Relaxed structures from a DFT study of an adlayer of NH on Ni-terminated δ-Ni2Si(100) (axes b < a < c)

They can include metastable forms and reference structures, such as a clean host or a free molecule. Learned potentials proposed many of the starting structures, and made any amorphous part.

A slab (H8N8Ni48Si24), relaxed in rev-vdW-DF2 with the first 32 atoms held:
88
Lattice="10.2355 0 0 -0.551 10.2207 0 0 0 22.5" pbc="T T F"
Ni 0.311 1.679 6
Ni 7.85 4.234 6
Ni 5.154 6.789 6
Ni 2.457 9.344 6
Ni 4.737 0.949 6.646
Ni 2.041 3.504 6.646
Ni 9.58 6.059 6.646
Ni 6.883 8.614 6.646
Si 9.008 0.055 6.872
Si 6.311 2.61 6.872
Si 3.615 5.165 6.872
Si 0.918 7.72 6.872
Si 2.542 1.332 7.232
Si -0.155 3.887 7.232
Si 7.384 6.443 7.232
Si 4.687 8.998 7.232
Ni 8.507 2.226 7.459
Ni 5.81 4.782 7.459
Ni 3.114 7.337 7.459
Ni 0.417 9.892 7.459
Ni 6.777 0.401 8.104
Ni 4.081 2.956 8.104
Ni 1.384 5.511 8.104
Ni 8.923 8.067 8.104
Ni 0.762 2.154 8.508
Ni 8.3 4.709 8.508
Ni 5.604 7.264 8.508
Ni 2.907 9.819 8.508
Ni 9.268 0.329 9.154
Ni 6.571 2.884 9.154
Ni 3.874 5.439 9.154
Ni 1.178 7.994 9.154
Si 5.023 1.193 9.414
Si 2.294 3.777 9.4
Si 9.786 6.324 9.398
Si 7.123 8.873 9.365
Si 8.791 2.471 9.741
Si 6.044 5.049 9.745
Si 3.362 7.645 9.702
Si 0.67 10.182 9.732
Ni 2.828 1.616 9.941
Ni 0.107 4.172 10.038
Ni 7.554 6.674 10.102
Ni 4.962 9.255 10.09
Ni 9.281 8.527 10.489
Ni 7.284 0.829 10.602
Ni 4.564 3.373 10.56
Ni 1.926 5.927 10.58
Ni 7.92 4.204 10.948
Ni 0.437 1.769 11.023
Ni 5.065 6.875 10.98
Ni 2.594 9.449 10.962
Ni 6.971 8.719 11.625
Ni 4.78 1.066 11.698
Ni 2.106 3.602 11.702
Ni 9.44 5.996 11.654
Si 0.868 7.689 11.658
Si 6.401 2.748 11.977
Ni 5.778 4.925 12.131
Ni 0.492 9.823 12.103
Si 2.49 1.241 12.191
Ni 8.604 2.217 12.219
Si 3.582 5.35 12.213
Si 8.579 10.203 12.334
Si -0.183 3.91 12.441
Ni 2.954 7.542 12.413
Si 4.755 8.805 12.573
Si 6.917 6.677 12.714
Ni 9.233 8.089 12.9
Ni 1.237 5.827 13.028
Ni 6.773 0.928 13.191
Ni 4.157 3.388 13.182
N 5.12 0.113 13.396
N 2.605 2.447 13.426
N 8.472 6.474 13.42
N 5.973 3.587 13.492
N 6.131 8.073 13.477
N 8.549 0.935 13.694
N 2.997 6.121 13.691
N 0.23 4.52 14.005
H 4.434 0.283 14.136
H 1.883 2.588 14.136
H 8.828 5.787 14.099
H 6.513 3.766 14.341
H 6.554 8.583 14.262
H 9.028 1.194 14.559
H 3.389 6.163 14.634
H 0.655 3.999 14.775

A slab (H8N8Ni48Si24), relaxed in rev-vdW-DF2 with the first 32 atoms held:
88
Lattice="10.2355 0 0 -0.551 10.2207 0 0 0 22.5" pbc="T T F"
Ni 0.311 1.679 6
Ni 7.85 4.234 6
Ni 5.154 6.789 6
Ni 2.457 9.344 6
Ni 4.737 0.949 6.646
Ni 2.041 3.504 6.646
Ni 9.58 6.059 6.646
Ni 6.883 8.614 6.646
Si 9.008 0.055 6.872
Si 6.311 2.61 6.872
Si 3.615 5.165 6.872
Si 0.918 7.72 6.872
Si 2.542 1.332 7.232
Si -0.155 3.887 7.232
Si 7.384 6.443 7.232
Si 4.687 8.998 7.232
Ni 8.507 2.226 7.459
Ni 5.81 4.782 7.459
Ni 3.114 7.337 7.459
Ni 0.417 9.892 7.459
Ni 6.777 0.401 8.104
Ni 4.081 2.956 8.104
Ni 1.384 5.511 8.104
Ni 8.923 8.067 8.104
Ni 0.762 2.154 8.508
Ni 8.3 4.709 8.508
Ni 5.604 7.264 8.508
Ni 2.907 9.819 8.508
Ni 9.268 0.329 9.154
Ni 6.571 2.884 9.154
Ni 3.874 5.439 9.154
Ni 1.178 7.994 9.154
Si 4.978 1.208 9.365
Si 2.327 3.748 9.414
Si 9.832 6.332 9.4
Si 7.09 8.88 9.398
Si 8.76 2.517 9.732
Si 6.094 5.026 9.741
Si 3.347 7.604 9.745
Si 0.666 10.2 9.702
Ni 0.131 4.171 9.941
Ni 7.646 6.727 10.039
Ni 2.817 1.589 10.089
Ni 4.858 9.229 10.102
Ni 7.136 0.861 10.489
Ni 4.588 3.384 10.603
Ni 1.868 5.928 10.56
Ni 9.465 8.482 10.58
Ni 5.223 6.759 10.949
Ni 0.449 1.784 10.962
Ni 7.976 4.325 11.023
Ni 2.369 9.43 10.98
Ni 4.826 1.053 11.625
Si 8.958 0.024 11.659
Ni 2.084 3.621 11.698
Ni 9.645 6.157 11.702
Ni 6.744 8.551 11.654
Si 3.704 5.303 11.978
Ni 8.582 2.158 12.103
Ni 3.082 7.48 12.131
Si 10.029 3.796 12.191
Ni 5.907 4.772 12.219
Si 0.885 7.905 12.211
Si 6.433 2.538 12.334
Si 7.357 6.465 12.442
Ni 0.258 10.097 12.412
Si 2.61 1.139 12.573
Si 4.221 9.231 12.714
Ni 7.088 0.424 12.899
Ni 8.777 8.381 13.028
Ni 4.077 3.483 13.192
Ni 1.46 5.944 13.181
N 2.424 2.667 13.396
N -0.092 5.002 13.426
N 5.776 9.029 13.419
N 3.986 0.407 13.477
N 3.276 6.142 13.493
N 5.853 3.49 13.695
N 0.301 8.676 13.69
N 7.769 7.076 14.005
H 1.736 2.838 14.134
H 9.423 5.141 14.137
H 6.133 8.342 14.098
H 4.41 0.917 14.262
H 3.816 6.322 14.341
H 6.333 3.748 14.559
H 0.694 8.717 14.633
H 8.194 6.554 14.776

A slab (H8N8Ni48Si24), relaxed in rev-vdW-DF2 with the first 32 atoms held:
88
Lattice="10.2355 0 0 -0.551 10.2207 0 0 0 22.5" pbc="T T F"
Ni 0.311 1.679 6
Ni 7.85 4.234 6
Ni 5.154 6.789 6
Ni 2.457 9.344 6
Ni 4.737 0.949 6.646
Ni 2.041 3.504 6.646
Ni 9.58 6.059 6.646
Ni 6.883 8.614 6.646
Si 9.008 0.055 6.872
Si 6.311 2.61 6.872
Si 3.615 5.165 6.872
Si 0.918 7.72 6.872
Si 2.542 1.332 7.232
Si -0.155 3.887 7.232
Si 7.384 6.443 7.232
Si 4.687 8.998 7.232
Ni 8.507 2.226 7.459
Ni 5.81 4.782 7.459
Ni 3.114 7.337 7.459
Ni 0.417 9.892 7.459
Ni 6.777 0.401 8.104
Ni 4.081 2.956 8.104
Ni 1.384 5.511 8.104
Ni 8.923 8.067 8.104
Ni 0.762 2.154 8.508
Ni 8.3 4.709 8.508
Ni 5.604 7.264 8.508
Ni 2.907 9.819 8.508
Ni 9.268 0.329 9.154
Ni 6.571 2.884 9.154
Ni 3.874 5.439 9.154
Ni 1.178 7.994 9.154
Si 9.832 6.309 9.297
Si 4.982 1.208 9.387
Si 2.313 3.744 9.435
Si 7.095 8.891 9.402
Si 6.088 5.009 9.746
Si 3.375 7.607 9.739
Si 0.675 10.194 9.713
Si 8.754 2.517 9.752
Ni 0.101 4.144 10.023
Ni 7.642 6.721 9.982
Ni 2.811 1.589 10.109
Ni 4.894 9.239 10.117
Ni 7.177 0.93 10.547
Ni 1.868 5.909 10.533
Ni 9.406 8.518 10.524
Ni 4.551 3.383 10.59
Ni 0.41 1.753 10.921
Ni 7.948 4.322 11.037
Ni 5.239 6.723 10.967
Ni 2.414 9.411 10.963
Ni 4.829 1.047 11.645
Ni 9.589 6.216 11.553
Si 8.966 0.053 11.696
Ni 2.035 3.579 11.747
Ni 6.794 8.512 11.658
Si 3.686 5.258 12.014
Ni 3.099 7.446 12.114
Si 0.891 7.827 12.107
Ni 5.874 4.712 12.238
Ni 8.642 2.212 12.267
Ni 0.298 10.02 12.329
Si 6.449 2.487 12.38
Si -0.102 4.175 12.391
Si 7.355 6.383 12.386
Si 2.634 1.068 12.584
Si 4.258 9.192 12.69
Ni 7.119 0.389 12.957
Ni 1.379 5.789 12.963
Ni 8.822 8.344 13.007
Ni 4.044 3.398 13.194
N 2.382 2.581 13.403
N 5.816 8.958 13.397
N 4.006 0.34 13.496
N 3.156 6.073 13.504
N 9.45 3.236 13.649
N 0.364 8.599 13.611
N 5.819 3.435 13.717
N 7.928 6.93 13.922
H 1.634 2.722 14.091
H 6.112 8.296 14.123
H 4.421 0.838 14.293
H 8.835 3.656 14.353
H 3.657 6.203 14.385
H 8.47 6.318 14.542
H 0.814 8.656 14.527
H 6.262 3.733 14.588

A slab (H8N8Ni48Si24), relaxed in rev-vdW-DF2 with the first 32 atoms held:
88
Lattice="10.2355 0 0 -0.551 10.2207 0 0 0 22.5" pbc="T T F"
Ni 0.311 1.679 6
Ni 7.85 4.234 6
Ni 5.154 6.789 6
Ni 2.457 9.344 6
Ni 4.737 0.949 6.646
Ni 2.041 3.504 6.646
Ni 9.58 6.059 6.646
Ni 6.883 8.614 6.646
Si 9.008 0.055 6.872
Si 6.311 2.61 6.872
Si 3.615 5.165 6.872
Si 0.918 7.72 6.872
Si 2.542 1.332 7.232
Si -0.155 3.887 7.232
Si 7.384 6.443 7.232
Si 4.687 8.998 7.232
Ni 8.507 2.226 7.459
Ni 5.81 4.782 7.459
Ni 3.114 7.337 7.459
Ni 0.417 9.892 7.459
Ni 6.777 0.401 8.104
Ni 4.081 2.956 8.104
Ni 1.384 5.511 8.104
Ni 8.923 8.067 8.104
Ni 0.762 2.154 8.508
Ni 8.3 4.709 8.508
Ni 5.604 7.264 8.508
Ni 2.907 9.819 8.508
Ni 9.268 0.329 9.154
Ni 6.571 2.884 9.154
Ni 3.874 5.439 9.154
Ni 1.178 7.994 9.154
Si 4.995 1.217 9.378
Si 2.299 3.772 9.378
Si 9.838 6.327 9.378
Si 7.141 8.883 9.378
Si 8.769 2.494 9.73
Si 6.072 5.049 9.729
Si 3.375 7.604 9.729
Si 0.679 10.159 9.729
Ni 2.802 1.607 9.957
Ni 0.105 4.162 9.957
Ni 7.644 6.717 9.957
Ni 4.947 9.272 9.957
Ni 7.184 0.889 10.573
Ni 4.488 3.444 10.573
Ni 1.791 5.999 10.573
Ni 9.33 8.555 10.573
Ni 0.352 1.74 10.991
Ni 7.891 4.295 10.991
Ni 5.195 6.85 10.991
Ni 2.498 9.406 10.991
Ni 4.822 0.927 11.683
Ni 2.125 3.482 11.683
Ni 9.664 6.037 11.683
Ni 6.967 8.592 11.683
Si 9.053 0.069 12
Si 6.357 2.624 12
Si 3.66 5.179 12
Si 0.963 7.735 11.999
Si 2.522 1.25 12.212
Si -0.174 3.805 12.211
Si 7.365 6.36 12.212
Si 4.668 8.915 12.211
Ni 8.554 2.233 12.26
Ni 5.857 4.789 12.261
Ni 3.16 7.344 12.26
Ni 0.464 9.899 12.261
Ni 7.15 0.429 13.193
Ni 4.454 2.984 13.193
Ni 1.757 5.54 13.193
Ni 9.296 8.095 13.193
N 3.729 1.31 13.449
N 1.032 3.866 13.449
N 8.571 6.421 13.449
N 5.874 8.976 13.449
N 7.16 2.246 13.563
N 4.464 4.801 13.563
N 1.767 7.356 13.562
N 9.306 9.911 13.563
H 3.895 0.63 14.194
H 1.198 3.186 14.194
H 8.737 5.741 14.194
H 6.04 8.296 14.194
H 9.957 0.257 14.407
H 7.26 2.812 14.407
H 4.563 5.367 14.407
H 1.866 7.922 14.407

A slab (H10N10Ni48Si24), relaxed in rev-vdW-DF2 with the first 32 atoms held:
92
Lattice="10.2355 0 0 -0.551 10.2207 0 0 0 22.5" pbc="T T F"
Ni 0.311 1.679 6
Ni 7.85 4.234 6
Ni 5.154 6.789 6
Ni 2.457 9.344 6
Ni 4.737 0.949 6.646
Ni 2.041 3.504 6.646
Ni 9.58 6.059 6.646
Ni 6.883 8.614 6.646
Si 9.008 0.055 6.872
Si 6.311 2.61 6.872
Si 3.615 5.165 6.872
Si 0.918 7.72 6.872
Si 2.542 1.332 7.232
Si -0.155 3.887 7.232
Si 7.384 6.443 7.232
Si 4.687 8.998 7.232
Ni 8.507 2.226 7.459
Ni 5.81 4.782 7.459
Ni 3.114 7.337 7.459
Ni 0.417 9.892 7.459
Ni 6.777 0.401 8.104
Ni 4.081 2.956 8.104
Ni 1.384 5.511 8.104
Ni 8.923 8.067 8.104
Ni 0.762 2.154 8.508
Ni 8.3 4.709 8.508
Ni 5.604 7.264 8.508
Ni 2.907 9.819 8.508
Ni 9.268 0.329 9.154
Ni 6.571 2.884 9.154
Ni 3.874 5.439 9.154
Ni 1.178 7.994 9.154
Si 9.81 6.311 9.206
Si 4.995 1.206 9.383
Si 2.308 3.767 9.383
Si 7.113 8.871 9.472
Si 3.354 7.64 9.728
Si 8.777 2.46 9.787
Si 6.058 5.053 9.753
Si 0.666 10.2 9.766
Ni 2.799 1.601 9.94
Ni 0.112 4.149 9.94
Ni 7.63 6.696 9.964
Ni 4.923 9.268 9.995
Ni 1.888 5.973 10.548
Ni 9.272 8.534 10.524
Ni 7.271 0.745 10.552
Ni 4.526 3.389 10.555
Ni 5.015 6.784 10.974
Ni 2.577 9.451 10.961
Ni 0.451 1.863 11.118
Ni 7.906 4.28 11.052
Ni 9.626 6.072 11.414
Ni 4.621 1.098 11.635
Ni 2.081 3.594 11.622
Si 0.873 7.771 11.749
Ni 6.677 8.568 11.819
Si 6.3 2.672 12.07
Ni 0.355 9.891 12.07
Ni 8.492 2.17 12.209
Ni 5.737 4.878 12.184
Si 3.497 5.256 12.181
Si 8.388 10.005 12.237
Si 9.949 3.926 12.306
Ni 2.966 7.555 12.343
Si 7.717 6.085 12.614
N 6.115 6.816 12.559
Ni 6.708 0.644 12.915
N 1.24 1.326 12.935
Ni 4.126 3.227 13.02
Ni 1.26 5.812 12.99
Ni 9.176 7.938 13.002
Si 3.905 9.49 13.024
H 5.678 7.064 13.453
N 5.552 9.208 13.514
N 8.493 0.813 13.58
Si 2.825 1.486 13.63
H 0.508 1.581 13.61
N 5.896 3.547 13.554
N 3.061 6.154 13.626
N 0.279 4.412 13.846
N 8.406 6.624 14.098
N 3.501 0.021 14.291
H 5.891 8.895 14.43
H 8.823 0.839 14.547
H 6.296 3.634 14.492
H 9.1 5.99 14.519
H 0.653 3.776 14.555
H 3.424 6.151 14.581
N 3.21 2.754 14.692
H 2.565 3.53 14.862
H 3.955 0.204 15.193

A slab (H10N10Ni48Si24), relaxed in rev-vdW-DF2 with the first 32 atoms held:
92
Lattice="10.2355 0 0 -0.551 10.2207 0 0 0 22.5" pbc="T T F"
Ni 0.311 1.679 6
Ni 7.85 4.234 6
Ni 5.154 6.789 6
Ni 2.457 9.344 6
Ni 4.737 0.949 6.646
Ni 2.041 3.504 6.646
Ni 9.58 6.059 6.646
Ni 6.883 8.614 6.646
Si 9.008 0.055 6.872
Si 6.311 2.61 6.872
Si 3.615 5.165 6.872
Si 0.918 7.72 6.872
Si 2.542 1.332 7.232
Si -0.155 3.887 7.232
Si 7.384 6.443 7.232
Si 4.687 8.998 7.232
Ni 8.507 2.226 7.459
Ni 5.81 4.782 7.459
Ni 3.114 7.337 7.459
Ni 0.417 9.892 7.459
Ni 6.777 0.401 8.104
Ni 4.081 2.956 8.104
Ni 1.384 5.511 8.104
Ni 8.923 8.067 8.104
Ni 0.762 2.154 8.508
Ni 8.3 4.709 8.508
Ni 5.604 7.264 8.508
Ni 2.907 9.819 8.508
Ni 9.268 0.329 9.154
Ni 6.571 2.884 9.154
Ni 3.874 5.439 9.154
Ni 1.178 7.994 9.154
Si 9.809 6.311 9.203
Si 4.999 1.208 9.426
Si 2.312 3.767 9.422
Si 7.113 8.873 9.476
Si 6.065 5.041 9.75
Si 3.366 7.639 9.73
Si 0.667 10.201 9.747
Si 8.764 2.454 9.793
Ni 2.804 1.611 9.94
Ni 0.112 4.146 9.918
Ni 7.634 6.69 9.957
Ni 4.929 9.266 10.004
Ni 1.886 5.946 10.534
Ni 9.251 8.54 10.536
Ni 7.262 0.75 10.573
Ni 4.515 3.396 10.598
Ni 2.583 9.497 10.938
Ni 5.08 6.791 10.96
Ni 0.435 1.835 11.062
Ni 7.901 4.275 11.058
Ni 9.648 6.063 11.415
Ni 4.591 1.118 11.719
Ni 2.083 3.557 11.73
Si 0.908 7.821 11.673
Ni 6.718 8.579 11.832
Si 3.531 5.268 12.092
Ni 0.356 9.905 12.052
Ni 8.482 2.173 12.242
Si 6.277 2.682 12.174
Si 9.94 3.88 12.214
Ni 5.769 4.878 12.198
Ni 3.043 7.579 12.227
Si 8.412 9.991 12.288
Si 7.764 6.085 12.623
N 6.165 6.811 12.568
N 1.314 1.334 12.869
Ni 6.719 0.654 12.96
Ni 1.301 6.032 13.003
Ni 9.264 7.905 13.022
Si 3.964 9.463 13.033
Ni 4.101 3.319 13.12
N 0.915 4.222 13.377
Si 2.933 1.328 13.525
N 3.128 6.203 13.532
H 5.719 7.064 13.455
N 5.607 9.194 13.534
N 8.516 0.819 13.609
H 0.63 1.635 13.574
N 5.892 3.61 13.639
N 8.456 6.597 14.119
H 1.365 3.723 14.161
N 2.899 10.053 14.286
H 5.954 8.867 14.442
H 6.392 3.744 14.523
H 3.54 6.209 14.468
H 8.861 0.867 14.569
N 3.114 2.655 14.607
H 9.116 5.981 14.606
H 3.143 10.07 15.279
H 3.714 2.527 15.428

A slab (H10N10Ni48Si24), relaxed in rev-vdW-DF2 with the first 32 atoms held:
92
Lattice="10.2355 0 0 -0.551 10.2207 0 0 0 22.5" pbc="T T F"
Ni 0.311 1.679 6
Ni 7.85 4.234 6
Ni 5.154 6.789 6
Ni 2.457 9.344 6
Ni 4.737 0.949 6.646
Ni 2.041 3.504 6.646
Ni 9.58 6.059 6.646
Ni 6.883 8.614 6.646
Si 9.008 0.055 6.872
Si 6.311 2.61 6.872
Si 3.615 5.165 6.872
Si 0.918 7.72 6.872
Si 2.542 1.332 7.232
Si -0.155 3.887 7.232
Si 7.384 6.443 7.232
Si 4.687 8.998 7.232
Ni 8.507 2.226 7.459
Ni 5.81 4.782 7.459
Ni 3.114 7.337 7.459
Ni 0.417 9.892 7.459
Ni 6.777 0.401 8.104
Ni 4.081 2.956 8.104
Ni 1.384 5.511 8.104
Ni 8.923 8.067 8.104
Ni 0.762 2.154 8.508
Ni 8.3 4.709 8.508
Ni 5.604 7.264 8.508
Ni 2.907 9.819 8.508
Ni 9.268 0.329 9.154
Ni 6.571 2.884 9.154
Ni 3.874 5.439 9.154
Ni 1.178 7.994 9.154
Si 2.283 3.746 9.415
Si 7.128 8.871 9.369
Si 4.983 1.215 9.483
Si 9.819 6.303 9.471
Si 8.783 2.487 9.738
Si 6.047 5.074 9.734
Si 3.391 7.607 9.748
Si 0.721 10.163 9.707
Ni 4.982 9.287 9.941
Ni 7.617 6.698 10.016
Ni 2.792 1.573 10.148
Ni 0.069 4.131 10.09
Ni 9.266 8.568 10.45
Ni 4.55 3.349 10.51
Ni 7.327 0.865 10.638
Ni 1.851 5.898 10.588
Ni 0.373 1.675 10.921
Ni 7.858 4.238 10.892
Ni 5.213 6.904 10.978
Ni 2.658 9.404 10.989
Ni 2.031 3.561 11.664
Si 0.768 7.651 11.66
Ni 6.836 8.767 11.697
Ni 4.86 0.844 11.811
Ni 9.407 5.829 11.768
Si 6.409 2.636 11.917
Ni 0.477 9.841 12.037
Ni 5.769 4.887 12.099
Si 3.538 5.251 12.168
Ni 2.939 7.443 12.209
Si 9.117 0.063 12.29
Ni 8.714 2.46 12.28
Si 2.144 1.459 12.668
Ni 9.052 8.082 12.778
N 3.645 9.116 12.799
Ni 4.231 3.251 12.925
Si 6.631 6.79 12.905
Ni 6.984 0.77 13.113
Si 0.002 3.865 13.125
Ni 1.16 6.001 13.176
N 8.286 6.452 13.278
N 3.753 1.497 13.355
N 6.028 3.521 13.408
Si 5.273 8.981 13.485
H 3.001 9.461 13.525
N 8.778 1.148 13.644
N 1.38 2.805 13.564
N 2.988 6.111 13.607
H 8.711 5.988 14.117
H 4.184 1.073 14.192
N 5.685 7.44 14.24
H 1.986 3.214 14.289
H 6.546 3.604 14.287
N 0.043 5.025 14.421
H 3.565 6.372 14.415
N 6.032 0.056 14.597
H 9.247 1.196 14.553
H 6.052 7.472 15.194
H 0.546 4.74 15.27
H 6.068 10.128 15.424

A slab (H10N10Ni48Si24), relaxed in rev-vdW-DF2 with the first 32 atoms held:
92
Lattice="10.2355 0 0 -0.551 10.2207 0 0 0 22.5" pbc="T T F"
Ni 0.311 1.679 6
Ni 7.85 4.234 6
Ni 5.154 6.789 6
Ni 2.457 9.344 6
Ni 4.737 0.949 6.646
Ni 2.041 3.504 6.646
Ni 9.58 6.059 6.646
Ni 6.883 8.614 6.646
Si 9.008 0.055 6.872
Si 6.311 2.61 6.872
Si 3.615 5.165 6.872
Si 0.918 7.72 6.872
Si 2.542 1.332 7.232
Si -0.155 3.887 7.232
Si 7.384 6.443 7.232
Si 4.687 8.998 7.232
Ni 8.507 2.226 7.459
Ni 5.81 4.782 7.459
Ni 3.114 7.337 7.459
Ni 0.417 9.892 7.459
Ni 6.777 0.401 8.104
Ni 4.081 2.956 8.104
Ni 1.384 5.511 8.104
Ni 8.923 8.067 8.104
Ni 0.762 2.154 8.508
Ni 8.3 4.709 8.508
Ni 5.604 7.264 8.508
Ni 2.907 9.819 8.508
Ni 9.268 0.329 9.154
Ni 6.571 2.884 9.154
Ni 3.874 5.439 9.154
Ni 1.178 7.994 9.154
Si 9.809 6.311 9.204
Si 4.999 1.209 9.437
Si 2.313 3.767 9.419
Si 7.11 8.872 9.474
Si 6.067 5.041 9.748
Si 3.366 7.638 9.73
Si 8.767 2.45 9.797
Si 0.662 10.199 9.751
Ni 2.8 1.609 9.939
Ni 0.112 4.142 9.919
Ni 7.634 6.691 9.962
Ni 4.926 9.267 10.02
Ni 1.885 5.95 10.532
Ni 9.248 8.54 10.536
Ni 7.273 0.742 10.577
Ni 4.516 3.398 10.595
Ni 2.576 9.493 10.924
Ni 5.083 6.791 10.959
Ni 0.441 1.831 11.079
Ni 7.903 4.273 11.06
Ni 9.652 6.061 11.416
Ni 4.573 1.139 11.734
Ni 2.086 3.562 11.723
Si 0.911 7.823 11.672
Ni 6.713 8.57 11.838
Si 3.529 5.275 12.088
Ni 0.346 9.902 12.063
Ni 8.479 2.169 12.247
Si 6.276 2.695 12.176
Si 9.943 3.873 12.216
Ni 5.768 4.883 12.193
Ni 3.044 7.588 12.228
Si 8.403 9.986 12.293
Si 7.767 6.083 12.622
N 6.166 6.808 12.575
N 1.321 1.3 12.91
Ni 6.696 0.667 12.963
Ni 1.304 6.032 13.003
Ni 9.267 7.899 13.023
Si 3.95 9.483 13.03
Ni 4.098 3.329 13.122
N 0.927 4.217 13.368
N 3.132 6.21 13.532
H 5.719 7.053 13.463
N 5.61 9.187 13.492
N 8.49 0.809 13.611
Si 2.944 1.324 13.573
H 0.633 1.634 13.597
N 5.89 3.622 13.64
N 8.463 6.588 14.118
H 1.388 3.722 14.151
N 2.961 10.082 14.345
H 5.932 8.88 14.418
H 6.381 3.765 14.527
H 3.551 6.202 14.465
H 8.824 0.861 14.575
N 3.11 2.689 14.607
H 9.121 5.968 14.605
H 2.31 9.47 14.842
H 3.687 2.546 15.443

A slab (H12N12Ni48Si24), relaxed in rev-vdW-DF2 with the first 32 atoms held:
96
Lattice="10.2355 0 0 -0.551 10.2207 0 0 0 22.5" pbc="T T F"
Ni 0.311 1.679 6
Ni 7.85 4.234 6
Ni 5.154 6.789 6
Ni 2.457 9.344 6
Ni 4.737 0.949 6.646
Ni 2.041 3.504 6.646
Ni 9.58 6.059 6.646
Ni 6.883 8.614 6.646
Si 9.008 0.055 6.872
Si 6.311 2.61 6.872
Si 3.615 5.165 6.872
Si 0.918 7.72 6.872
Si 2.542 1.332 7.232
Si -0.155 3.887 7.232
Si 7.384 6.443 7.232
Si 4.687 8.998 7.232
Ni 8.507 2.226 7.459
Ni 5.81 4.782 7.459
Ni 3.114 7.337 7.459
Ni 0.417 9.892 7.459
Ni 6.777 0.401 8.104
Ni 4.081 2.956 8.104
Ni 1.384 5.511 8.104
Ni 8.923 8.067 8.104
Ni 0.762 2.154 8.508
Ni 8.3 4.709 8.508
Ni 5.604 7.264 8.508
Ni 2.907 9.819 8.508
Ni 9.268 0.329 9.154
Ni 6.571 2.884 9.154
Ni 3.874 5.439 9.154
Ni 1.178 7.994 9.154
Si 2.282 3.747 9.369
Si 7.125 8.858 9.369
Si 4.98 1.211 9.513
Si 9.822 6.322 9.513
Si 8.792 2.494 9.724
Si 6.086 5.065 9.738
Si 3.399 7.605 9.724
Si 0.693 10.175 9.738
Ni 2.799 1.591 10.041
Ni 0.101 4.158 9.966
Ni 7.641 6.701 10.041
Ni 4.943 9.269 9.965
Ni 4.526 3.402 10.496
Ni 9.368 8.513 10.496
Ni 7.224 0.825 10.565
Ni 1.83 5.936 10.565
Ni 7.895 4.256 10.937
Ni 2.502 9.366 10.937
Ni 0.422 1.743 10.954
Ni 5.264 6.853 10.954
Ni 1.918 3.593 11.671
Ni 6.761 8.703 11.671
Ni 4.652 0.741 11.871
Si 6.21 2.553 11.894
Ni 9.494 5.851 11.871
Si 0.816 7.663 11.894
Si 8.972 0.096 12.016
Si 3.579 5.207 12.016
Ni 8.485 2.327 12.094
Ni 3.092 7.437 12.094
Ni 5.8 4.869 12.165
Ni 0.406 9.979 12.165
N 9.002 4.022 12.815
N 3.609 9.132 12.815
Ni 4.067 3.176 12.864
Ni 8.91 8.286 12.864
Si 1.886 1.669 12.958
Si 6.728 6.779 12.958
Ni 6.837 0.717 13.078
Ni 1.443 5.828 13.079
N 3.553 1.475 13.433
N 5.879 3.436 13.407
N 8.395 6.585 13.433
N 0.486 8.547 13.407
N 8.638 1.027 13.48
Si 0.381 3.837 13.525
H 8.315 4.309 13.527
N 3.244 6.138 13.48
Si 5.223 8.947 13.525
H 2.921 9.42 13.527
H 3.99 1.121 14.298
H 9.268 1.231 14.268
N 0.871 2.315 14.266
H 6.295 3.315 14.333
H 8.832 6.231 14.298
H 3.874 6.342 14.269
N 5.713 7.426 14.266
H 0.902 8.425 14.333
N 5.964 0.036 14.625
N 0.571 5.146 14.625
H 1.249 2.395 15.215
H 6.09 7.506 15.215
H 1.225 5.031 15.407
H 6.067 10.141 15.407

A slab (H12N12Ni48Si24), relaxed in rev-vdW-DF2 with the first 32 atoms held:
96
Lattice="10.2355 0 0 -0.551 10.2207 0 0 0 22.5" pbc="T T F"
Ni 0.311 1.679 6
Ni 7.85 4.234 6
Ni 5.154 6.789 6
Ni 2.457 9.344 6
Ni 4.737 0.949 6.646
Ni 2.041 3.504 6.646
Ni 9.58 6.059 6.646
Ni 6.883 8.614 6.646
Si 9.008 0.055 6.872
Si 6.311 2.61 6.872
Si 3.615 5.165 6.872
Si 0.918 7.72 6.872
Si 2.542 1.332 7.232
Si -0.155 3.887 7.232
Si 7.384 6.443 7.232
Si 4.687 8.998 7.232
Ni 8.507 2.226 7.459
Ni 5.81 4.782 7.459
Ni 3.114 7.337 7.459
Ni 0.417 9.892 7.459
Ni 6.777 0.401 8.104
Ni 4.081 2.956 8.104
Ni 1.384 5.511 8.104
Ni 8.923 8.067 8.104
Ni 0.762 2.154 8.508
Ni 8.3 4.709 8.508
Ni 5.604 7.264 8.508
Ni 2.907 9.819 8.508
Ni 9.268 0.329 9.154
Ni 6.571 2.884 9.154
Ni 3.874 5.439 9.154
Ni 1.178 7.994 9.154
Si 2.283 3.751 9.361
Si 7.132 8.861 9.385
Si 4.978 1.221 9.5
Si 9.82 6.323 9.523
Si 8.773 2.481 9.743
Si 6.107 5.055 9.726
Si 3.386 7.63 9.724
Si 0.684 10.159 9.753
Ni 0.098 4.146 9.925
Ni 4.946 9.281 9.949
Ni 2.785 1.603 9.988
Ni 7.652 6.706 10.053
Ni 1.767 5.954 10.543
Ni 9.407 8.473 10.538
Ni 7.199 0.843 10.577
Ni 4.519 3.381 10.565
Ni 7.976 4.28 10.936
Ni 5.296 6.902 10.922
Ni 2.508 9.425 10.944
Ni 0.393 1.726 10.956
Ni 1.889 3.594 11.649
Si 3.657 5.265 11.71
Ni 6.767 8.735 11.674
Ni 4.653 0.844 11.838
Ni 9.571 5.893 11.906
Si 8.975 0.126 12.016
Ni 3.105 7.425 12.021
Ni 8.408 2.347 12.131
Si 6.122 2.604 12.084
Ni 5.9 4.916 12.074
Si 0.868 7.626 12.105
Ni 0.409 9.963 12.178
N 9.013 4.037 12.808
N 3.55 9.148 12.765
Si 1.868 1.675 12.92
Ni 8.901 8.322 12.907
Si 6.745 6.828 12.951
Ni 6.808 0.729 13.1
Ni 1.636 5.721 13.072
Ni 3.786 3.505 13.249
N 3.586 1.625 13.317
N 8.612 1.026 13.493
N 5.728 3.589 13.501
Si 0.393 3.823 13.519
H 8.349 4.363 13.525
N 3.471 5.374 13.511
N 8.398 6.608 13.458
N 0.461 8.61 13.51
Si 5.158 8.933 13.468
H 2.869 9.435 13.484
H 4.142 5.936 14.063
H 4.022 1.239 14.173
N 5.625 7.394 14.207
H 9.258 1.261 14.261
N 0.856 2.288 14.257
H 8.827 6.259 14.329
H 6.235 3.575 14.391
H 0.819 8.57 14.466
N 0.62 5.14 14.602
N 5.341 10.219 14.598
H 1.198 2.334 15.221
H 5.889 7.429 15.197
H 1.267 4.983 15.383
H 5.982 10.081 15.387
